Relaxed point defects in SrSb2O6 (P-31m)

Each is one defect in a periodic cell, named by the atoms that it adds and removes. Nearby atoms may have rearranged, and its site needn't be the most stable one. Unless it was free, the lattice is the bulk crystal's, which may come from another functional.

One O vacancy (O47Sb16Sr8), relaxed in HSE06:
71
Lattice="5.2817 9.1482 0 0 -18.2964 0 -5.2817 -9.1482 -10.8149" pbc="T T T"
O -0.654 -13.736 -9.26
O -3.671 -11.911 -9.266
O -0.996 -10.844 -9.256
O -0.996 -7.452 -9.256
O -3.671 -6.386 -9.266
O -0.654 -4.561 -9.26
O -3.653 -21.141 -9.244
O -1.013 -19.993 -9.225
O -3.295 -18.296 -9.235
O -1.013 -16.6 -9.225
O -3.653 -15.452 -9.244
Sb -0.032 -12.195 -8.163
Sb -0.032 -6.102 -8.163
Sb -2.665 -19.824 -8.129
Sb -2.665 -16.769 -8.129
Sb -0.007 -15.261 -8.147
Sb -2.65 -10.58 -8.122
Sb -2.65 -7.717 -8.122
Sb -0.007 -3.036 -8.147
O -1.663 -21.156 -7.053
O -1.663 -15.437 -7.053
O 0.627 -13.72 -7.063
O -1.691 -11.985 -7.092
O -1.691 -6.311 -7.092
O 0.627 -4.577 -7.063
O -2.032 -18.296 -7.021
O 0.965 -16.574 -7.022
O 0.97 -10.887 -7.044
O 0.97 -7.41 -7.044
O 0.965 -1.723 -7.022
O -1.961 -9.148 -6.867
Sr 2.613 -13.745 -5.456
Sr 2.613 -4.551 -5.456
Sr -0.014 -18.296 -5.428
Sr 0.024 -9.148 -5.414
O -1.017 -20.02 -3.819
O -1.017 -16.573 -3.819
O 1.621 -15.451 -3.81
O -0.679 -13.725 -3.825
O 1.615 -12 -3.836
O -1.025 -10.867 -3.81
O 1.985 -9.148 -3.827
O -1.025 -7.429 -3.81
O 1.615 -6.296 -3.836
O -0.679 -4.571 -3.825
O 1.621 -2.845 -3.81
O 1.955 0 -3.79
Sb -0.025 -15.246 -2.722
Sb -0.03 -12.2 -2.731
Sb 2.614 -10.682 -2.738
Sb 2.614 -7.614 -2.738
Sb -0.03 -6.096 -2.731
Sb -0.025 -3.051 -2.722
Sb 2.614 -1.523 -2.707
Sb 2.614 1.523 -2.707
O 0.962 -16.572 -1.613
O 0.623 -13.72 -1.631
O 3.611 -11.992 -1.625
O 0.974 -10.878 -1.64
O 3.241 -9.148 -1.628
O 0.974 -7.418 -1.64
O 3.611 -6.304 -1.625
O 0.623 -4.576 -1.631
O 3.612 -2.853 -1.622
O 0.962 -1.724 -1.613
O 3.252 0 -1.589
O 3.612 2.853 -1.622
Sr 5.131 -9.148 -0.083
Sr 2.607 -13.742 -0.012
Sr 0.039 -9.148 -0.034
Sr 2.607 -4.554 -0.012
